Relaxed structures from a DFT study of Al(acac)Cl adsorbed on Al-terminated RuAl(100)

They can include metastable forms and reference structures, such as a clean host or a free molecule. Learned potentials proposed many of the starting structures, and made any amorphous part.

A slab (Al49C5ClH7O2Ru36), relaxed in rev-vdW-DF2 with the first 48 atoms held:
100
Lattice="10.7907 0 0 -4.1503 9.9606 0 0 0 25" pbc="T T F"
Al 0 0 6
Al 4.15 0.83 6
Al 8.3 1.66 6
Al 1.66 2.49 6
Al 5.81 3.32 6
Al -0.83 4.15 6
Al 3.32 4.98 6
Al 7.471 5.81 6
Al 0.83 6.64 6
Al 4.98 7.471 6
Al -1.66 8.3 6
Al 2.49 9.131 6
Ru 2.075 0.415 7.496
Ru 6.225 1.245 7.496
Ru -0.415 2.075 7.496
Ru 3.735 2.905 7.496
Ru 7.886 3.735 7.496
Ru 1.245 4.565 7.496
Ru 5.395 5.395 7.496
Ru -1.245 6.225 7.496
Ru 2.905 7.056 7.496
Ru 7.055 7.886 7.496
Ru 0.415 8.716 7.496
Ru 4.565 9.546 7.496
Al 0 0 8.993
Al 4.15 0.83 8.993
Al 8.3 1.66 8.993
Al 1.66 2.49 8.993
Al 5.81 3.32 8.993
Al -0.83 4.15 8.993
Al 3.32 4.98 8.993
Al 7.471 5.81 8.993
Al 0.83 6.64 8.993
Al 4.98 7.471 8.993
Al -1.66 8.3 8.993
Al 2.49 9.131 8.993
Ru 2.075 0.415 10.489
Ru 6.225 1.245 10.489
Ru -0.415 2.075 10.489
Ru 3.735 2.905 10.489
Ru 7.886 3.735 10.489
Ru 1.245 4.565 10.489
Ru 5.395 5.395 10.489
Ru -1.245 6.225 10.489
Ru 2.905 7.056 10.489
Ru 7.055 7.886 10.489
Ru 0.415 8.716 10.489
Ru 4.565 9.546 10.489
Al 10.761 0.029 11.998
Al 4.161 0.813 11.979
Al 8.313 1.659 12.01
Al 1.621 2.501 11.996
Al 5.844 3.308 11.955
Al -0.823 4.12 12
Al 3.31 4.987 11.951
Al 7.484 5.796 11.954
Al 0.822 6.656 11.973
Al 4.976 7.479 11.955
Al -1.644 8.293 11.964
Al 2.482 9.142 11.978
Ru 2.056 0.417 13.439
Ru 3.778 2.903 13.444
Ru 7.902 3.725 13.527
Ru 1.242 4.573 13.523
Ru 5.404 5.391 13.485
Ru -1.246 6.236 13.52
Ru 2.9 7.06 13.497
Ru 7.062 7.858 13.485
Ru 4.566 9.549 13.531
Ru 6.178 1.234 13.573
Ru 0.401 8.747 13.578
Ru -0.387 2.059 13.971
Al 3.337 4.976 14.745
Al 1.88 2.545 14.826
Al 5.807 3.335 14.783
Al 7.465 5.798 14.779
Al 0.834 6.654 14.791
Al 4.972 7.455 14.758
Al -1.677 8.336 14.801
Al 2.493 9.12 14.812
Al 8.191 1.634 14.852
Al -0.846 4.26 14.86
Al 6.671 9.765 14.884
Al 4.029 0.852 15.002
Al 0.073 1.868 16.54
O 1.898 2.165 16.647
O 0.206 0.033 16.785
C 3.03 1.222 16.928
H 6.993 7.411 17.395
C -2.858 9.347 17.398
C -1.615 9.899 17.444
H 4.345 2.862 17.463
C 3.947 1.936 17.911
H -0.864 9.302 17.971
Cl -1.005 2.82 18.139
C -3.264 8.087 18.088
H 4.803 1.295 18.174
H -2.396 7.556 18.5
H 3.415 2.212 18.839
H 6.828 8.318 18.91

A slab (Al49C5ClH7O2Ru36), relaxed in rev-vdW-DF2 with the first 48 atoms held:
100
Lattice="10.7907 0 0 -4.1503 9.9606 0 0 0 25" pbc="T T F"
Al 0 0 6
Al 4.15 0.83 6
Al 8.3 1.66 6
Al 1.66 2.49 6
Al 5.81 3.32 6
Al -0.83 4.15 6
Al 3.32 4.98 6
Al 7.471 5.81 6
Al 0.83 6.64 6
Al 4.98 7.471 6
Al -1.66 8.3 6
Al 2.49 9.131 6
Ru 2.075 0.415 7.496
Ru 6.225 1.245 7.496
Ru -0.415 2.075 7.496
Ru 3.735 2.905 7.496
Ru 7.886 3.735 7.496
Ru 1.245 4.565 7.496
Ru 5.395 5.395 7.496
Ru -1.245 6.225 7.496
Ru 2.905 7.056 7.496
Ru 7.055 7.886 7.496
Ru 0.415 8.716 7.496
Ru 4.565 9.546 7.496
Al 0 0 8.993
Al 4.15 0.83 8.993
Al 8.3 1.66 8.993
Al 1.66 2.49 8.993
Al 5.81 3.32 8.993
Al -0.83 4.15 8.993
Al 3.32 4.98 8.993
Al 7.471 5.81 8.993
Al 0.83 6.64 8.993
Al 4.98 7.471 8.993
Al -1.66 8.3 8.993
Al 2.49 9.131 8.993
Ru 2.075 0.415 10.489
Ru 6.225 1.245 10.489
Ru -0.415 2.075 10.489
Ru 3.735 2.905 10.489
Ru 7.886 3.735 10.489
Ru 1.245 4.565 10.489
Ru 5.395 5.395 10.489
Ru -1.245 6.225 10.489
Ru 2.905 7.056 10.489
Ru 7.055 7.886 10.489
Ru 0.415 8.716 10.489
Ru 4.565 9.546 10.489
Al 0.014 0.007 11.973
Al 4.127 0.821 11.977
Al 8.317 1.672 11.986
Al 1.642 2.485 11.976
Al 5.815 3.34 11.986
Al -0.842 4.142 11.98
Al 3.321 4.996 11.973
Al 7.467 5.796 11.98
Al 0.83 6.658 11.981
Al 4.983 7.452 11.976
Al -1.644 8.307 11.981
Al 2.491 9.105 11.977
Ru 6.218 1.234 13.431
Ru 2.089 0.419 13.545
Ru 3.74 2.907 13.485
Ru 1.234 4.574 13.522
Ru -1.243 6.228 13.523
Ru 2.904 7.07 13.545
Ru 7.068 7.879 13.522
Ru 4.565 9.551 13.485
Ru -0.443 2.068 13.556
Ru 7.861 3.698 13.563
Ru 5.399 5.367 13.556
Ru 0.447 8.764 13.583
Al 1.663 2.496 14.776
Al -0.854 4.142 14.802
Al 3.32 4.971 14.783
Al 7.473 5.785 14.802
Al 0.831 6.666 14.804
Al 4.985 7.475 14.776
Al -1.637 8.311 14.804
Al 6.632 9.957 14.783
Al 4.159 0.9 14.934
Al 2.551 9.165 14.934
Al 8.235 1.622 14.988
Al 5.801 3.245 14.989
O 4.516 1.28 16.703
O 2.765 9.641 16.703
C 7.692 1.065 16.916
C 5.495 2.529 16.916
H 3.756 3.763 17.349
H 5.349 9.893 17.348
C 6.651 1.883 17.678
Al 5.551 0.233 17.774
C 8.858 0.704 17.811
C 4.714 3.467 17.812
H 9.479 1.596 17.995
H 5.3 4.383 17.996
H 7.082 2.529 18.452
Cl 0.344 8.609 18.732
H 8.523 0.31 18.79
H 4.479 3.006 18.79
